Relaxed point defects in ZnCa4O5 (R-3m)

Each is one defect in a periodic cell, named by the atoms that it adds and removes. Nearby atoms may have rearranged, and its site needn't be the most stable one. Unless it was free, the lattice is the bulk crystal's, which may come from another functional.

O in place of one Zn atom (Ca36O46Zn8, charge -1, atomic moments summing to 0.9 μB), loosely relaxed in r2SCAN:
90
Lattice="-4.9916 -8.6457 0 4.9916 -8.6457 0 -1.6639 0.9606 13.3942" pbc="T T T"
O 0 -0.593 0.859
O -0.003 -7.647 1.145
O -1.637 -4.7 1.145
O 1.635 -4.699 1.142
O 0.004 -1.986 1.076
O -0.001 -13.46 1.153
O -1.653 -10.58 1.178
O 1.652 -10.581 1.179
O -3.129 -7.562 1.178
O 3.124 -7.563 1.177
Ca -0.002 -15.453 2.374
Ca -1.648 -12.495 2.499
Ca 1.649 -12.494 2.502
Ca 0.001 -9.575 2.479
Ca -3.281 -9.526 2.491
Ca 3.282 -9.525 2.489
Ca -1.622 -6.652 2.512
Ca 1.62 -6.652 2.509
Ca 0.001 -3.819 2.544
O -1.66 -14.4 3.901
O -3.323 -11.49 3.896
O 0.002 -11.51 3.911
O -4.992 -8.642 3.902
O -1.649 -8.616 3.909
O 1.652 -8.615 3.906
O -3.331 -5.754 3.901
O 0.002 -5.701 3.937
O -1.665 -2.842 3.893
Ca 0.001 -13.454 5.28
Ca -1.656 -10.547 5.289
Ca 1.664 -10.543 5.294
Ca -3.333 -7.662 5.285
Ca 0.006 -7.662 5.308
Ca 3.331 -7.664 5.289
Ca -1.672 -4.778 5.314
Ca 1.676 -4.785 5.31
Ca -0.003 -1.896 5.293
O -0.004 -15.369 6.694
O -1.661 -12.485 6.68
O 1.666 -12.475 6.68
O -3.331 -9.591 6.679
O 0.008 -9.585 6.686
O 3.329 -9.587 6.695
O -1.664 -6.708 6.683
O 1.672 -6.715 6.698
O 0 -3.827 6.684
Ca -1.659 -14.418 8.117
Ca -3.333 -11.526 8.069
Ca 0.009 -11.53 8.063
Ca -4.998 -8.64 8.121
Ca -1.666 -8.627 8.065
Ca 1.676 -8.639 8.123
Ca -3.336 -5.763 8.103
Ca 0.007 -5.761 8.106
Ca -1.663 -2.863 8.112
O -1.662 -10.57 9.402
O 0.004 -13.455 9.466
O 1.662 -10.571 9.472
O -3.322 -7.674 9.473
O -0.005 -7.675 9.472
O 3.329 -7.694 9.531
O -1.665 -4.804 9.467
O 1.662 -4.81 9.464
O 0.005 -1.925 9.472
Ca -1.665 -12.479 10.826
Ca -3.285 -9.616 10.817
Ca -0.04 -9.618 10.817
Ca -1.664 -6.722 10.905
Ca -3.335 -3.851 10.871
Ca 0.006 -3.852 10.872
Ca -5.027 -6.772 10.999
Ca 1.699 -6.776 11
Ca -1.663 -0.938 11.053
O -1.667 -14.252 12.186
O -3.285 -11.531 12.215
O -0.044 -11.534 12.216
O -4.796 -8.779 12.209
O 1.471 -8.785 12.212
O -1.661 -8.663 12.247
O -3.332 -5.746 12.22
O 0.002 -5.749 12.219
O -1.664 -2.932 12.214
Zn -4.768 -10.61 13.309
Zn 1.437 -10.613 13.311
Zn -3.267 -13.531 13.354
Zn -0.079 -13.525 13.355
Zn -1.666 -10.549 13.357
Zn -3.362 -7.673 13.373
Zn 0.027 -7.677 13.375
Zn -1.674 -4.734 13.378

O in place of one Zn atom (Ca36O46Zn8, charge -3, atomic moments summing to 0.9 μB), loosely relaxed in r2SCAN:
90
Lattice="-4.9916 -8.6457 0 4.9916 -8.6457 0 -1.6639 0.9606 13.3942" pbc="T T T"
Zn 0.004 -11.519 0.012
Zn 0.001 -5.734 0.001
O -0.079 -0.259 1.002
O -0.001 -7.674 1.15
O -2.98 -7.454 1.126
O 2.974 -7.429 1.121
O 0.029 -2.36 1.117
O 0 -13.43 1.161
O -1.632 -10.603 1.164
O 1.635 -10.598 1.164
O -1.642 -4.797 1.152
O 1.639 -4.802 1.152
Ca -0.005 -15.569 2.166
Ca -3.401 -9.557 2.291
Ca 3.36 -9.576 2.358
Ca -1.667 -12.516 2.484
Ca 1.663 -12.517 2.485
Ca -0.006 -9.597 2.472
Ca -1.605 -6.686 2.566
Ca 1.604 -6.687 2.569
Ca 0 -3.907 2.583
O -1.689 -14.397 3.932
O -3.323 -11.536 3.926
O 0 -11.527 3.916
O -4.993 -8.64 3.947
O -1.647 -8.639 3.918
O 1.648 -8.64 3.923
O -3.302 -5.75 3.928
O -1.668 -2.886 3.924
O 0.002 -5.758 4.028
Ca 0.002 -13.475 5.244
Ca -3.341 -7.68 5.243
Ca -1.675 -10.555 5.252
Ca 1.675 -10.556 5.265
Ca 0.003 -7.692 5.328
Ca 3.343 -7.679 5.255
Ca -1.674 -4.792 5.333
Ca 1.677 -4.795 5.332
Ca 0.002 -1.897 5.26
O -0.005 -15.367 6.697
O -1.654 -12.486 6.688
O 1.66 -12.477 6.689
O -3.329 -9.597 6.684
O 0.009 -9.605 6.689
O 3.327 -9.593 6.698
O -1.668 -6.721 6.703
O 1.679 -6.727 6.718
O 0 -3.825 6.705
Ca -1.656 -14.412 8.126
Ca -3.329 -11.519 8.07
Ca 0.005 -11.526 8.063
Ca -4.996 -8.633 8.117
Ca -1.665 -8.637 8.068
Ca 1.677 -8.636 8.132
Ca -3.341 -5.764 8.101
Ca 0.013 -5.763 8.112
Ca -1.662 -2.856 8.107
O -1.664 -10.563 9.413
O -1.665 -4.795 9.434
O 0.001 -13.438 9.459
O 1.662 -10.56 9.456
O -3.321 -7.68 9.453
O -0.004 -7.679 9.456
O 3.333 -7.678 9.527
O 1.668 -4.79 9.457
O 0.009 -1.909 9.454
Ca -1.664 -12.457 10.868
Ca -3.295 -9.612 10.863
Ca -0.031 -9.616 10.86
Ca -1.661 -6.724 10.879
Ca -3.331 -3.828 10.869
Ca 0 -3.827 10.864
Ca -5.028 -6.742 11.036
Ca 1.711 -6.742 11.041
Ca -1.659 -0.898 11.058
O -0.041 -5.721 12.147
O -1.666 -2.926 12.146
O -1.658 -14.214 12.186
O -3.336 -11.524 12.231
O 0 -11.523 12.231
O -4.803 -8.731 12.177
O 1.479 -8.738 12.172
O -1.662 -8.636 12.229
O -3.281 -5.725 12.155
Zn -4.985 -10.56 13.386
Zn -3.349 -7.625 13.383
Zn 0.042 -7.632 13.389
Zn -4.961 -4.803 13.379
Zn 1.617 -4.795 13.38
Zn -3.313 -1.901 13.391

O in place of one Zn atom (Ca36O46Zn8, charge +1, atomic moments summing to 0.9 μB), loosely relaxed in r2SCAN:
90
Lattice="-4.9916 -8.6457 0 4.9916 -8.6457 0 -1.6639 0.9606 13.3942" pbc="T T T"
Zn -1.253 -8.695 0.018
O -4.111 -8.631 0.014
Zn 1.953 -8.648 0
Zn 3.342 -5.895 0.017
Zn -0.098 -5.837 0.012
Zn 1.552 -3.202 0.056
O -3.317 -7.889 0.935
O 1.714 -10.536 1.131
O -1.769 -4.898 1.134
O -0.018 -13.445 1.156
O -1.567 -10.548 1.168
O -0.058 -7.658 1.206
O 3.224 -7.614 1.218
O 1.61 -4.868 1.175
O 0.053 -2.177 1.153
Ca -0.066 -15.382 2.49
Ca -1.669 -12.507 2.51
Ca 1.649 -12.47 2.514
Ca -3.325 -9.744 2.492
Ca 3.385 -9.603 2.462
Ca 0.05 -9.614 2.552
Ca -1.688 -6.743 2.561
Ca 1.619 -6.74 2.551
Ca -0.066 -3.936 2.564
O -4.962 -8.662 3.842
O -1.668 -14.419 3.904
O -3.346 -11.57 3.901
O -0.01 -11.538 3.915
O -1.697 -8.668 3.877
O 1.681 -8.66 3.924
O -3.364 -5.793 3.868
O -0.065 -5.809 3.934
O -1.678 -2.888 3.905
Ca -0.015 -13.455 5.303
Ca -1.679 -10.574 5.302
Ca 1.662 -10.565 5.307
Ca -3.349 -7.698 5.29
Ca -0.014 -7.706 5.322
Ca 3.327 -7.696 5.302
Ca -1.7 -4.808 5.322
Ca 1.649 -4.819 5.311
Ca -0.015 -1.925 5.298
O -0.013 -15.368 6.7
O -1.687 -12.488 6.698
O 1.643 -12.483 6.703
O -3.348 -9.601 6.689
O -0.017 -9.601 6.703
O 3.327 -9.6 6.701
O -1.687 -6.723 6.692
O 1.661 -6.729 6.695
O -0.021 -3.841 6.686
Ca -1.679 -14.398 8.093
Ca -3.366 -11.516 8.067
Ca -0.018 -11.508 8.076
Ca -5.006 -8.628 8.099
Ca -1.686 -8.62 8.073
Ca 1.66 -8.631 8.094
Ca -3.341 -5.751 8.091
Ca -0.009 -5.759 8.092
Ca -1.675 -2.871 8.094
O -0.021 -13.4 9.488
O -1.732 -10.523 9.459
O 1.664 -10.548 9.485
O -3.367 -7.656 9.522
O 0.01 -7.664 9.469
O 3.358 -7.663 9.547
O -1.677 -4.788 9.482
O 1.645 -4.789 9.486
O -0.034 -1.887 9.525
Ca -1.732 -12.395 10.83
Ca -3.35 -9.587 10.828
Ca -0.043 -9.587 10.838
Ca -1.629 -6.712 10.858
Ca 1.712 -6.723 10.925
Ca -4.994 -6.577 10.903
Ca -0.022 -3.858 10.881
Ca -3.334 -3.811 10.88
Ca -1.727 -0.935 10.903
O -1.626 -14.152 12.237
O -0.057 -11.462 12.222
O -1.71 -8.678 12.175
O 1.561 -8.711 12.173
O -3.257 -5.748 12.229
O -1.685 -2.863 12.229
O -3.442 -11.422 12.266
O 0.041 -5.791 12.265
O -4.928 -8.388 12.501
Zn -0.094 -13.146 13.331
Zn -1.742 -10.518 13.384
Zn 1.683 -10.441 13.375

Ca in place of one O atom (Ca37O44Zn9, charge +2), loosely relaxed in r2SCAN:
90
Lattice="-4.9916 -8.6457 0 4.9916 -8.6457 0 -1.6639 0.9606 13.3942" pbc="T T T"
Zn 1.651 -14.355 0.057
Zn 0.033 -11.566 0.058
Zn 3.275 -11.551 0.058
Ca -3.329 -9.607 0.292
O -0.013 -13.456 1.132
O 1.661 -10.553 1.125
O -1.662 -4.81 1.129
O -1.607 -10.602 1.201
O -3.341 -7.619 1.2
O 0.066 -7.643 1.191
O 3.25 -7.645 1.192
O 1.657 -4.887 1.186
O -0.063 -1.955 1.201
Ca -0.005 -15.36 2.55
Ca -1.661 -12.492 2.545
Ca 1.661 -12.487 2.537
Ca 0.005 -9.611 2.543
Ca 3.318 -9.61 2.546
Ca -1.671 -6.716 2.545
Ca -0.011 -3.845 2.544
Ca 1.659 -6.723 2.588
Ca -3.333 -9.606 2.876
O -1.663 -14.406 3.918
O 0.001 -11.53 3.905
O 1.661 -8.652 3.918
O -3.332 -5.759 3.906
O -0.008 -5.761 3.917
O -1.671 -2.883 3.906
O -3.33 -11.549 3.953
O -5.013 -8.634 3.955
O -1.649 -8.636 3.952
Ca -0.001 -13.447 5.304
Ca 1.661 -10.569 5.304
Ca 0.003 -7.684 5.311
Ca 3.321 -7.683 5.321
Ca -1.67 -4.801 5.297
Ca 1.663 -4.809 5.314
Ca -1.634 -10.586 5.352
Ca -3.333 -7.651 5.355
Ca -0.033 -1.936 5.355
O -0.003 -15.366 6.701
O -1.66 -12.491 6.697
O 1.661 -12.488 6.686
O -3.33 -9.605 6.686
O 0.004 -9.61 6.696
O 3.322 -9.608 6.701
O -1.67 -6.721 6.692
O 1.666 -6.727 6.691
O -0.007 -3.84 6.692
Ca -0.002 -5.763 8.012
Ca -1.659 -14.408 8.053
Ca -3.325 -11.525 8.056
Ca 0.005 -11.529 8.062
Ca -1.664 -8.65 8.056
Ca 1.664 -8.652 8.056
Ca -4.996 -8.645 8.085
Ca -3.336 -5.754 8.058
Ca -1.677 -2.88 8.06
O -0.001 -7.69 9.433
O -1.671 -4.799 9.434
O 1.667 -4.8 9.432
O -0.001 -13.436 9.475
O -1.655 -10.574 9.469
O 1.651 -10.575 9.476
O -3.33 -7.687 9.48
O 3.331 -7.687 9.486
O 0 -1.919 9.481
Ca -1.624 -6.701 10.728
Ca 1.625 -6.702 10.729
Ca -0.002 -3.89 10.729
Ca -1.653 -12.481 10.834
Ca -3.269 -9.639 10.812
Ca -0.003 -9.616 10.847
Ca -4.991 -6.658 10.806
Ca -3.345 -3.836 10.842
Ca -1.725 -0.996 10.814
O -1.722 -14.367 12.206
O -3.32 -11.604 12.207
O -1.605 -8.613 12.196
O 1.604 -8.614 12.2
O 0.002 -5.768 12.22
O -3.272 -5.725 12.203
O -1.675 -2.96 12.203
O -0.006 -11.525 12.259
Zn -2.752 -7.352 13.199
Zn 2.751 -7.346 13.206
Zn -0.005 -2.585 13.195
Zn -3.32 -13.44 13.375
Zn -0.001 -7.7 13.379
Zn -1.692 -4.79 13.373

Ca in place of one O atom (Ca37O44Zn9, charge +4), loosely relaxed in r2SCAN:
90
Lattice="-4.9916 -8.6457 0 4.9916 -8.6457 0 -1.6639 0.9606 13.3942" pbc="T T T"
Zn 1.652 -14.343 0.014
Zn 0.02 -11.547 0.025
Zn 3.305 -11.538 0.033
Zn 1.658 -8.634 0.063
Zn -0.001 -5.762 0.057
Zn 3.313 -5.761 0.055
O -0.035 -13.472 1.083
O -1.731 -10.578 1.089
O 1.659 -10.533 1.075
O -3.345 -7.766 1.061
O -1.644 -4.83 1.08
O 0.04 -1.937 1.109
O 0.09 -7.639 1.247
O 3.222 -7.636 1.249
O 1.658 -4.939 1.254
Ca 1.66 -12.489 2.521
Ca 0.004 -15.372 2.564
Ca -1.661 -12.493 2.569
Ca -0.009 -9.625 2.557
Ca 3.329 -9.623 2.56
Ca -1.681 -6.728 2.559
Ca -0.013 -3.847 2.569
Ca -3.336 -9.622 2.745
Ca 1.659 -6.737 2.672
O -1.644 -14.406 3.924
O -3.331 -11.547 3.927
O 0 -11.535 3.876
O 1.661 -8.683 3.92
O -5.003 -8.645 3.92
O -1.662 -8.646 3.914
O -3.333 -5.765 3.873
O -0.028 -5.761 3.923
O -1.673 -2.889 3.88
Ca 0.002 -13.448 5.305
Ca -1.65 -10.579 5.334
Ca 1.66 -10.576 5.303
Ca -3.333 -7.672 5.336
Ca -0.009 -7.694 5.313
Ca 3.333 -7.694 5.325
Ca -1.672 -4.804 5.296
Ca 1.661 -4.803 5.319
Ca -0.018 -1.929 5.338
O -1.661 -12.487 6.7
O -3.329 -9.605 6.707
O -0.002 -9.611 6.7
O -4.988 -6.721 6.714
O -1.676 -6.724 6.703
O 1.666 -6.73 6.699
O -3.328 -3.844 6.694
O -0.008 -3.835 6.704
O -1.667 -0.967 6.716
Ca -1.669 -14.396 8.034
Ca -3.323 -11.536 8.038
Ca -1.65 -8.641 8.04
Ca 1.649 -8.646 8.035
Ca -0.002 -5.762 8.017
Ca -3.323 -5.745 8.043
Ca -1.677 -2.893 8.042
Ca 0.004 -11.526 8.057
Ca -4.994 -8.641 8.068
O 0.001 -13.412 9.489
O -1.637 -10.57 9.489
O 1.635 -10.574 9.494
O -3.357 -7.698 9.546
O 0 -7.691 9.474
O 3.357 -7.696 9.545
O -1.673 -4.792 9.472
O 1.672 -4.792 9.465
O 0.002 -1.881 9.544
Ca -3.198 -9.675 10.715
Ca 1.63 -6.696 10.749
Ca -4.991 -6.567 10.713
Ca -1.792 -1.031 10.71
Ca -1.63 -6.697 10.754
Ca 0.001 -3.877 10.75
Ca -1.668 -12.479 10.857
Ca 0.001 -9.589 10.878
Ca -3.323 -3.835 10.867
O -1.668 -14.427 12.208
O -3.369 -11.503 12.219
O -1.721 -8.6 12.226
O 1.732 -8.598 12.228
O -3.325 -5.791 12.217
O -1.611 -2.852 12.224
O -0.002 -11.512 12.255
O 0.003 -5.755 12.293
Zn -2.746 -7.312 13.31
Zn 2.733 -7.286 13.308
Zn 0.009 -2.644 13.325
Ca -5.016 -8.684 13.353

Ca in place of one O atom (Ca37O44Zn9, charge -2), loosely relaxed in r2SCAN:
90
Lattice="-4.9916 -8.6457 0 4.9916 -8.6457 0 -1.6639 0.9606 13.3942" pbc="T T T"
Ca -3.334 -9.568 0.408
O 0.057 -7.64 1.096
O 3.259 -7.65 1.098
O 1.664 -4.888 1.073
O -0.011 -13.374 1.175
O 1.645 -10.585 1.208
O -1.69 -4.732 1.175
O -3.336 -7.484 1.327
O -1.721 -10.484 1.586
O 0.032 -1.853 1.566
Ca -0.028 -15.339 2.488
Ca -1.695 -12.453 2.477
Ca 1.654 -12.472 2.528
Ca -0.009 -9.577 2.505
Ca 3.32 -9.587 2.501
Ca -1.649 -6.693 2.487
Ca 1.661 -6.714 2.466
Ca 0.011 -3.816 2.469
Ca -3.34 -9.59 2.932
O -1.688 -14.397 3.907
O 1.66 -8.612 3.923
O 0.012 -5.751 3.907
O -3.337 -5.738 3.938
O -3.339 -11.549 4.038
O 0.009 -11.522 3.957
O -5.034 -8.576 4.019
O -1.642 -8.574 4.022
O -1.686 -2.877 3.954
Ca -0.011 -13.441 5.27
Ca -1.635 -10.57 5.324
Ca 1.663 -10.552 5.277
Ca 0.008 -7.667 5.292
Ca 3.313 -7.665 5.3
Ca -3.34 -7.625 5.343
Ca -1.671 -4.789 5.276
Ca 1.662 -4.801 5.29
Ca -0.047 -1.923 5.339
O -0.011 -15.354 6.695
O -1.66 -12.487 6.678
O 1.659 -12.483 6.667
O -3.338 -9.595 6.679
O 0.006 -9.602 6.681
O 3.317 -9.599 6.695
O -1.664 -6.708 6.685
O 1.66 -6.72 6.686
O -0.014 -3.842 6.684
Ca 0.005 -11.536 8.024
Ca -0.003 -5.767 8.034
Ca -1.662 -14.418 8.059
Ca -3.338 -11.519 8.057
Ca -5 -8.644 8.129
Ca -1.679 -8.648 8.056
Ca 1.675 -8.649 8.062
Ca -3.336 -5.766 8.06
Ca -1.668 -2.875 8.064
O -0.001 -13.474 9.384
O -1.681 -10.568 9.375
O 1.677 -10.57 9.386
O -3.325 -7.688 9.434
O -0.002 -7.69 9.409
O 3.316 -7.685 9.443
O -1.658 -4.821 9.392
O 1.655 -4.821 9.392
O -0.002 -1.926 9.439
Ca -1.627 -12.482 10.742
Ca -0.001 -9.674 10.721
Ca -3.362 -3.84 10.745
Ca -1.654 -6.733 10.77
Ca 1.646 -6.724 10.781
Ca 0.003 -3.873 10.767
Ca -3.312 -9.636 10.993
Ca -4.997 -6.708 10.969
Ca -1.684 -0.984 10.998
O -3.159 -11.705 12.12
O -0.009 -5.784 12.09
O -1.828 -3.073 12.133
O -1.676 -14.154 12.166
O 0.002 -11.58 12.172
O -1.436 -8.867 12.192
O 1.436 -8.888 12.201
O -3.306 -5.524 12.161
Zn -2.858 -7.454 13.072
Zn 2.856 -7.433 13.073
Zn -0.002 -2.401 13.059
Zn -3.266 -13.406 13.298
Zn -1.513 -10.703 13.312
Zn 1.554 -10.727 13.307
Zn 0.008 -7.907 13.328
Zn -1.651 -4.822 13.257
Zn -4.962 -4.868 13.385

Ca in place of one O atom (Ca37O44Zn9, charge -4), relaxed in r2SCAN:
90
Lattice="-4.9916 -8.6457 0 4.9916 -8.6457 0 -1.6639 0.9606 13.3942" pbc="T T T"
Zn 2.769 -5.933 -0.001
Ca -3.115 -9.313 0.171
O 3.363 -7.307 1.303
O 1.73 -4.652 1.263
O 1.818 -10.46 1.394
O -1.6 -10.254 1.439
O -3.351 -7.436 1.37
O 0.011 -7.323 1.385
O -0.002 -13.256 1.52
O -1.634 -4.647 1.461
O 0.258 -1.664 1.536
Ca 0.122 -9.35 2.431
Ca -1.671 -12.231 2.518
Ca 3.446 -9.416 2.467
Ca 0.07 -3.648 2.494
Ca 0.009 -15.158 2.598
Ca 1.693 -12.301 2.6
Ca -1.652 -6.546 2.579
Ca 1.67 -6.521 2.591
Ca -3.26 -9.402 2.853
O -1.669 -14.254 4.024
O 0.015 -11.359 4.012
O 1.714 -8.475 3.975
O -3.322 -5.629 4.045
O 0.029 -5.607 4.022
O -1.623 -2.723 4.001
O -3.291 -11.384 4.059
O -4.977 -8.463 4.058
O -1.612 -8.463 4.078
Ca -0.007 -13.313 5.285
Ca -1.613 -10.443 5.327
Ca 1.684 -10.42 5.259
Ca 0.035 -7.549 5.303
Ca 3.332 -7.549 5.31
Ca -1.646 -4.668 5.28
Ca 1.671 -4.676 5.303
Ca -0.013 -1.802 5.316
Ca -3.324 -7.526 5.362
O 1.662 -12.405 6.649
O -0.019 -15.272 6.718
O -1.671 -12.419 6.68
O -3.348 -9.51 6.674
O 0.022 -9.497 6.677
O 3.321 -9.503 6.68
O -1.659 -6.616 6.692
O 1.666 -6.626 6.71
O -0.016 -3.755 6.68
Ca -3.356 -11.477 8.004
Ca -0.005 -11.486 7.985
Ca -1.694 -8.581 8.004
Ca 1.669 -8.581 8.045
Ca -3.342 -5.69 8.038
Ca -0.026 -5.694 8.032
Ca -1.703 -2.818 8.023
Ca -1.683 -14.348 8.062
Ca -5.028 -8.599 8.06
O -1.699 -10.559 9.203
O 1.636 -10.543 9.281
O -3.347 -7.681 9.337
O -0.018 -13.413 9.37
O 3.289 -7.675 9.44
O -0.03 -7.628 9.359
O -1.717 -4.759 9.352
O 1.632 -4.76 9.363
O -0.074 -1.905 9.355
Ca -0.09 -9.613 10.592
Ca -3.407 -9.768 10.735
Ca -4.977 -6.7 10.741
Ca -0.086 -3.844 10.744
Ca -1.684 -12.473 10.822
Ca -1.731 -6.702 10.779
Ca 1.566 -6.635 10.792
Ca -3.401 -3.778 10.821
Ca -1.764 -0.998 10.945
O -1.683 -10.183 11.915
O -1.6 -14.451 12.019
O 1.429 -9.938 12.03
O -3.403 -5.724 12.016
O -0.15 -5.68 11.993
O -3.389 -12.14 12.221
O -1.751 -3.391 12.28
O -0.034 -12.172 12.417
Zn -2.089 -8.438 12.865
Zn 0.372 -8.474 13.104
Zn -0.121 -2.378 13.079
Zn 2.596 -7.362 13.19
Zn -1.806 -5.239 13.216
Zn -1.7 -11.378 13.323
Zn -5.001 -5.249 13.256
Zn -3.429 -2.577 13.362

Ca in place of one O atom (Ca37O44Zn9, charge +3, atomic moments summing to 0.4 μB), relaxed in r2SCAN:
90
Lattice="-4.9916 -8.6457 0 4.9916 -8.6457 0 -1.6639 0.9606 13.3942" pbc="T T T"
Zn -1.663 -14.406 0.004
Zn 1.665 -8.65 0.007
Zn -0.009 -5.759 0.006
Zn 1.652 -14.357 0.054
Zn 0.036 -11.561 0.052
Zn 3.279 -11.555 0.054
Ca -3.328 -9.602 0.137
O -0.023 -13.463 1.107
O -1.651 -10.583 1.141
O 1.661 -10.545 1.101
O -3.343 -7.666 1.143
O -1.65 -4.819 1.104
O -0.017 -1.939 1.143
O 0.086 -7.635 1.232
O 3.233 -7.637 1.229
O 1.66 -4.911 1.227
Ca 1.66 -12.488 2.534
Ca -0.002 -15.363 2.559
Ca -1.66 -12.489 2.556
Ca 0.001 -9.615 2.553
Ca 3.321 -9.615 2.554
Ca -1.675 -6.718 2.553
Ca 1.661 -6.725 2.637
Ca -0.012 -3.843 2.555
Ca -3.334 -9.608 2.807
O -1.653 -14.4 3.922
O -3.331 -11.541 3.934
O 0 -11.53 3.888
O 1.661 -8.666 3.921
O -5.007 -8.639 3.935
O -1.657 -8.64 3.931
O -3.333 -5.759 3.89
O -0.02 -5.756 3.92
O -1.671 -2.884 3.889
Ca 0 -13.444 5.307
Ca -1.642 -10.581 5.344
Ca 1.659 -10.572 5.306
Ca -3.333 -7.659 5.346
Ca -0.004 -7.687 5.312
Ca 3.325 -7.686 5.323
Ca -1.673 -4.8 5.299
Ca 1.661 -4.802 5.315
Ca -0.027 -1.932 5.346
O -0.002 -15.365 6.703
O -1.662 -12.487 6.698
O 1.66 -12.487 6.691
O -3.33 -9.606 6.69
O -0.001 -9.61 6.697
O 3.322 -9.61 6.703
O -1.672 -6.722 6.695
O 1.664 -6.726 6.692
O -0.008 -3.838 6.696
Ca -1.663 -14.402 8.045
Ca -3.325 -11.527 8.05
Ca 1.658 -8.651 8.047
Ca -1.662 -8.649 8.049
Ca -0.003 -5.762 8.012
Ca 0.002 -11.528 8.064
Ca -4.995 -8.644 8.07
Ca -3.333 -5.75 8.05
Ca -1.678 -2.884 8.053
O -0.002 -7.694 9.449
O 1.669 -4.797 9.449
O -0.002 -13.429 9.491
O -1.651 -10.575 9.486
O 1.646 -10.577 9.491
O -3.336 -7.688 9.494
O 3.333 -7.688 9.495
O -1.675 -4.797 9.453
O -0.001 -1.913 9.496
Ca -1.627 -6.702 10.727
Ca 1.627 -6.703 10.727
Ca -0.002 -3.885 10.73
Ca -1.661 -12.484 10.85
Ca -3.255 -9.647 10.765
Ca -4.992 -6.64 10.761
Ca -1.739 -1.002 10.767
Ca -0.002 -9.609 10.859
Ca -3.336 -3.84 10.858
O -1.702 -14.413 12.217
O -3.354 -11.559 12.22
O -1.654 -8.606 12.211
O 1.656 -8.604 12.214
O -3.289 -5.773 12.218
O -1.64 -2.915 12.218
O -0.005 -11.524 12.264
O 0.003 -5.766 12.256
Zn -2.705 -7.329 13.256
Zn 2.714 -7.324 13.26
Zn -0.003 -2.631 13.26

Ca in place of one O atom (Ca37O44Zn9, charge +1, atomic moments summing to 0.7 μB), loosely relaxed in r2SCAN:
90
Lattice="-4.9916 -8.6457 0 4.9916 -8.6457 0 -1.6639 0.9606 13.3942" pbc="T T T"
Zn 1.653 -14.344 0.062
Zn 0.039 -11.561 0.055
Zn 3.275 -11.55 0.056
Ca -3.328 -9.572 0.314
O -0.006 -13.455 1.148
O 0.059 -7.668 1.141
O 3.261 -7.669 1.137
O -1.667 -4.809 1.149
O 1.66 -10.593 1.157
O 1.659 -4.914 1.189
O -1.638 -10.684 1.251
O -3.333 -7.591 1.287
O -0.032 -2.034 1.253
Ca -0.01 -15.378 2.53
Ca 1.66 -12.502 2.545
Ca -0.01 -9.632 2.511
Ca 3.331 -9.63 2.513
Ca -1.664 -6.733 2.53
Ca -1.66 -12.527 2.557
Ca 1.661 -6.76 2.556
Ca -0.009 -3.878 2.557
Ca -3.332 -9.639 2.869
O -1.672 -14.434 3.928
O -0.002 -11.542 3.922
O 1.661 -8.667 3.907
O -3.333 -5.765 3.925
O 0.002 -5.788 3.926
O -1.669 -2.895 3.921
O -3.33 -11.568 3.981
O -5.016 -8.651 3.956
O -1.647 -8.653 3.958
Ca -0.002 -13.458 5.306
Ca 1.662 -10.574 5.294
Ca -3.336 -7.657 5.347
Ca 0.005 -7.695 5.305
Ca 3.323 -7.694 5.314
Ca -1.67 -4.81 5.3
Ca 1.664 -4.823 5.319
Ca -1.636 -10.592 5.352
Ca -0.034 -1.939 5.354
O -0.004 -15.365 6.703
O -1.661 -12.494 6.702
O 1.661 -12.489 6.689
O -3.334 -9.602 6.687
O 0.004 -9.61 6.696
O 3.322 -9.606 6.7
O -1.672 -6.721 6.69
O 1.668 -6.731 6.693
O -0.008 -3.84 6.693
Ca -0.003 -5.757 8.017
Ca -1.656 -14.406 8.072
Ca -3.331 -11.512 8.064
Ca 0.005 -11.528 8.055
Ca -4.996 -8.633 8.104
Ca -1.671 -8.642 8.058
Ca 1.669 -8.646 8.059
Ca -3.34 -5.752 8.075
Ca -1.673 -2.867 8.067
O -1.666 -10.56 9.446
O -0.003 -7.675 9.412
O -1.664 -4.783 9.427
O 1.658 -4.784 9.424
O -0.001 -13.424 9.478
O 1.661 -10.563 9.453
O -3.332 -7.668 9.48
O 3.33 -7.669 9.484
O -0.001 -1.892 9.488
Ca -1.62 -6.684 10.736
Ca 1.616 -6.686 10.734
Ca -0.003 -3.852 10.748
Ca -1.66 -12.451 10.83
Ca -0.003 -9.625 10.812
Ca -3.337 -3.804 10.841
Ca -3.258 -9.602 10.851
Ca -4.992 -6.645 10.88
Ca -1.737 -0.958 10.853
O -1.757 -14.264 12.189
O -3.33 -11.559 12.209
O -1.512 -8.634 12.177
O 1.51 -8.637 12.178
O -0.001 -5.727 12.189
O -3.237 -5.62 12.191
O -1.664 -2.912 12.212
O -0.006 -11.521 12.252
Zn -2.795 -7.381 13.118
Zn 2.794 -7.381 13.118
Zn -3.316 -13.454 13.341
Zn -0.002 -7.715 13.338
Zn -0.001 -2.554 13.255
Zn -1.693 -4.802 13.355
